Relaxed structures: Fm-3m HoN(100) on Fd-3m Ge(111)

6 cells of HoN(100) on 5 of Ge(111), with [01-1] along [1-21]; the film is strained by +1.1% and −2.7% in the plane and +0.5% along its normal. The learned potential PET-MAD placed the film on the substrate, for up to three pairs of terminations. DFT then relaxed up to 6 Å on each side of the interface, with the rest of the substrate held and the rest of the film rigid, and the same atoms of each slab alone.

The interface (70 Ge, 5 H, 60 Ho and 60 N atoms), relaxed in r2SCAN+rVV10:
195
Lattice="0 6.9296 0 -10.002 -3.4648 0 0 0 60.48" pbc="T T F"
H -7.991 -2.309 7.079
H -9.992 1.156 7.079
H -5.991 1.156 7.079
H -1.99 1.156 7.079
H -3.99 4.621 7.079
Ge -7.993 -2.308 8.62
Ge -9.993 1.157 8.62
Ge -5.992 1.157 8.62
Ge -1.992 1.157 8.62
Ge -3.992 4.622 8.62
Ge -9.994 -1.153 9.4
Ge -5.993 -1.153 9.4
Ge -7.994 2.312 9.4
Ge -3.993 2.312 9.4
Ge -1.992 5.776 9.4
Ge -9.995 -1.154 11.845
Ge -5.994 -1.154 11.845
Ge -7.994 2.31 11.845
Ge -3.993 2.311 11.845
Ge -1.993 5.775 11.845
Ge -7.995 0 12.667
Ge -3.994 0 12.667
Ge -9.995 3.465 12.667
Ge -5.994 3.465 12.667
Ge -1.993 3.465 12.667
Ge -8.002 0 15.116
Ge -4.001 0 15.116
Ge 0 0 15.116
Ge -6.001 3.465 15.116
Ge -2 3.465 15.116
Ge -8.002 -2.31 15.932
Ge -6.001 1.155 15.932
Ge -2 1.155 15.932
Ge -4.001 4.62 15.932
Ge 0 4.62 15.932
Ge -8.002 -2.31 18.382
Ge -6.001 1.155 18.382
Ge -2 1.155 18.382
Ge -4.001 4.62 18.382
Ge 0 4.62 18.382
Ge -6.001 -1.155 19.199
Ge -8.002 2.31 19.199
Ge -4.001 2.31 19.199
Ge 0 2.31 19.199
Ge -2 5.775 19.199
Ge -6.001 -1.155 21.649
Ge -8.002 2.31 21.649
Ge -4.001 2.31 21.649
Ge 0 2.31 21.649
Ge -2 5.775 21.649
Ge -8.002 0 22.466
Ge -4.001 0 22.466
Ge 0 0 22.466
Ge -6.001 3.465 22.466
Ge -2 3.465 22.466
Ge -7.955 0.026 24.901
Ge -3.991 -0.01 24.944
Ge -6.014 3.455 24.944
Ge -2.051 3.492 24.902
Ge -0.002 6.925 24.922
Ge 0 4.57 25.629
Ge -8.015 -2.268 25.704
Ge -1.988 1.197 25.704
Ge -5.947 1.157 25.819
Ge -4.056 4.621 25.821
Ge -0.004 4.705 28.022
Ge -8.074 -2.251 28.151
Ge -1.938 1.214 28.15
Ge -5.964 1.31 28.31
Ge -4.045 4.777 28.313
Ge -8.064 2.38 28.941
Ge -1.941 5.846 28.942
Ge -6.22 -1.028 29.196
Ge -3.788 2.437 29.197
Ge -0.003 2.444 29.166
N -6.625 -0.996 31.137
N -3.387 2.468 31.139
N -0.006 2.478 31.135
Ho -8.321 -2.824 31.354
Ho -1.688 0.641 31.352
Ho -8.337 0.858 31.382
Ho -1.679 4.324 31.383
Ho -5.013 0.746 31.495
Ho -4.999 4.211 31.496
N -3.416 -0.962 31.609
N -6.596 2.508 31.609
N -0.004 5.947 31.598
N -8.338 -2.672 33.75
N -8.334 0.714 33.745
N -1.678 4.179 33.743
Ho -3.334 -0.98 33.847
N -5.008 0.754 33.795
N -1.674 0.793 33.751
Ho -6.679 2.484 33.847
Ho -0.005 2.477 33.824
N -5.004 4.219 33.799
Ho -0.005 5.956 33.836
Ho -6.685 -0.986 33.884
Ho -3.326 2.48 33.884
Ho -8.34 -2.713 36.242
N -6.673 -0.98 36.242
N -3.339 -0.98 36.242
Ho -8.34 0.752 36.242
Ho -5.006 0.752 36.242
Ho -1.672 0.752 36.242
N -6.673 2.485 36.242
N -3.339 2.485 36.242
N -0.005 2.485 36.242
Ho -5.006 4.217 36.242
Ho -1.672 4.217 36.242
N -0.005 5.949 36.242
N -8.34 -2.713 38.676
Ho -6.673 -0.98 38.676
Ho -3.339 -0.98 38.676
N -8.34 0.752 38.676
N -5.006 0.752 38.676
N -1.672 0.752 38.676
Ho -6.673 2.485 38.676
Ho -3.339 2.485 38.676
Ho -0.005 2.485 38.676
N -5.006 4.217 38.676
N -1.672 4.217 38.676
Ho -0.005 5.949 38.676
Ho -8.34 -2.713 41.11
N -6.673 -0.98 41.11
N -3.339 -0.98 41.11
Ho -8.34 0.752 41.11
Ho -5.006 0.752 41.11
Ho -1.672 0.752 41.11
N -6.673 2.485 41.11
N -3.339 2.485 41.11
N -0.005 2.485 41.11
Ho -5.006 4.217 41.11
Ho -1.672 4.217 41.11
N -0.005 5.949 41.11
N -8.34 -2.713 43.544
Ho -6.673 -0.98 43.544
Ho -3.339 -0.98 43.544
N -8.34 0.752 43.544
N -5.006 0.752 43.544
N -1.672 0.752 43.544
Ho -6.673 2.485 43.544
Ho -3.339 2.485 43.544
Ho -0.005 2.485 43.544
N -5.006 4.217 43.544
N -1.672 4.217 43.544
Ho -0.005 5.949 43.544
Ho -8.34 -2.713 45.978
N -6.673 -0.98 45.978
N -3.339 -0.98 45.978
Ho -8.34 0.752 45.978
Ho -5.006 0.752 45.978
Ho -1.672 0.752 45.978
N -6.673 2.485 45.978
N -3.339 2.485 45.978
N -0.005 2.485 45.978
Ho -5.006 4.217 45.978
Ho -1.672 4.217 45.978
N -0.005 5.949 45.978
N -8.34 -2.713 48.412
Ho -6.673 -0.98 48.412
Ho -3.339 -0.98 48.412
N -8.34 0.752 48.412
N -5.006 0.752 48.412
N -1.672 0.752 48.412
Ho -6.673 2.485 48.412
Ho -3.339 2.485 48.412
Ho -0.005 2.485 48.412
N -5.006 4.217 48.412
N -1.672 4.217 48.412
Ho -0.005 5.949 48.412
Ho -8.338 -2.713 50.886
N -6.676 -0.98 50.903
N -3.342 -0.98 50.903
Ho -8.338 0.751 50.886
Ho -5.004 0.751 50.886
Ho -1.67 0.751 50.886
N -6.676 2.485 50.903
N -3.342 2.485 50.903
N -0.008 2.485 50.903
Ho -5.004 4.216 50.886
Ho -1.67 4.216 50.886
N -0.008 5.949 50.903
N -8.344 -2.716 53.245
N -8.344 0.749 53.245
N -5.01 0.749 53.245
N -1.676 0.749 53.245
N -5.01 4.214 53.245
N -1.676 4.214 53.245
Ho -6.673 -0.983 53.292
Ho -3.339 -0.983 53.292
Ho -6.673 2.482 53.292
Ho -3.339 2.482 53.292
Ho -0.005 2.482 53.292
Ho -0.005 5.947 53.292

The strained slab of Fm-3m HoN(100) alone (60 Ho and 60 N atoms), relaxed in r2SCAN+rVV10:
120
Lattice="0 6.9296 0 -10.002 -3.4648 0 0 0 35.84" pbc="T T F"
Ho -8.339 -2.701 7.043
Ho -8.339 0.764 7.043
Ho -5.005 0.764 7.043
Ho -1.671 0.764 7.043
Ho -5.005 4.229 7.043
Ho -1.671 4.229 7.043
N -6.674 -0.968 7.09
N -3.34 -0.968 7.09
N -6.674 2.497 7.09
N -3.34 2.497 7.09
N -0.006 2.497 7.09
N -0.006 5.962 7.09
N -8.34 -2.7 9.388
Ho -6.672 -0.968 9.409
Ho -3.338 -0.968 9.409
N -8.34 0.764 9.388
N -5.006 0.764 9.388
N -1.672 0.764 9.388
Ho -6.672 2.497 9.409
Ho -3.338 2.497 9.409
Ho -0.004 2.497 9.409
N -5.006 4.229 9.388
N -1.672 4.229 9.388
Ho -0.004 5.961 9.409
Ho -8.34 -2.7 11.836
N -6.673 -0.968 11.836
N -3.339 -0.968 11.836
Ho -8.34 0.764 11.836
Ho -5.006 0.764 11.836
Ho -1.672 0.764 11.836
N -6.673 2.497 11.836
N -3.339 2.497 11.836
N -0.005 2.497 11.836
Ho -5.006 4.229 11.836
Ho -1.672 4.229 11.836
N -0.005 5.962 11.836
N -8.34 -2.7 14.27
Ho -6.673 -0.968 14.27
Ho -3.339 -0.968 14.27
N -8.34 0.764 14.27
N -5.006 0.764 14.27
N -1.672 0.764 14.27
Ho -6.673 2.497 14.27
Ho -3.339 2.497 14.27
Ho -0.005 2.497 14.27
N -5.006 4.229 14.27
N -1.672 4.229 14.27
Ho -0.005 5.962 14.27
Ho -8.34 -2.7 16.704
N -6.673 -0.968 16.704
N -3.339 -0.968 16.704
Ho -8.34 0.764 16.704
Ho -5.006 0.764 16.704
Ho -1.672 0.764 16.704
N -6.673 2.497 16.704
N -3.339 2.497 16.704
N -0.005 2.497 16.704
Ho -5.006 4.229 16.704
Ho -1.672 4.229 16.704
N -0.005 5.962 16.704
N -8.34 -2.7 19.138
Ho -6.673 -0.968 19.138
Ho -3.339 -0.968 19.138
N -8.34 0.764 19.138
N -5.006 0.764 19.138
N -1.672 0.764 19.138
Ho -6.673 2.497 19.138
Ho -3.339 2.497 19.138
Ho -0.005 2.497 19.138
N -5.006 4.229 19.138
N -1.672 4.229 19.138
Ho -0.005 5.962 19.138
Ho -8.34 -2.7 21.572
N -6.673 -0.968 21.572
N -3.339 -0.968 21.572
Ho -8.34 0.764 21.572
Ho -5.006 0.764 21.572
Ho -1.672 0.764 21.572
N -6.673 2.497 21.572
N -3.339 2.497 21.572
N -0.005 2.497 21.572
Ho -5.006 4.229 21.572
Ho -1.672 4.229 21.572
N -0.005 5.962 21.572
N -8.34 -2.7 24.006
Ho -6.673 -0.968 24.006
Ho -3.339 -0.968 24.006
N -8.34 0.764 24.006
N -5.006 0.764 24.006
N -1.672 0.764 24.006
Ho -6.673 2.497 24.006
Ho -3.339 2.497 24.006
Ho -0.005 2.497 24.006
N -5.006 4.229 24.006
N -1.672 4.229 24.006
Ho -0.005 5.962 24.006
Ho -8.337 -2.701 26.48
N -6.676 -0.968 26.497
N -3.342 -0.968 26.497
Ho -8.337 0.764 26.48
Ho -5.003 0.764 26.48
Ho -1.669 0.764 26.48
N -6.676 2.497 26.497
N -3.342 2.497 26.497
N -0.008 2.497 26.497
Ho -5.003 4.228 26.48
Ho -1.669 4.228 26.48
N -0.008 5.962 26.497
N -8.343 -2.703 28.839
N -8.343 0.761 28.839
N -5.009 0.761 28.839
N -1.675 0.761 28.839
N -5.009 4.226 28.839
N -1.675 4.226 28.839
Ho -6.673 -0.97 28.886
Ho -3.339 -0.97 28.886
Ho -6.673 2.494 28.886
Ho -3.339 2.494 28.886
Ho -0.005 2.494 28.886
Ho -0.005 5.959 28.886
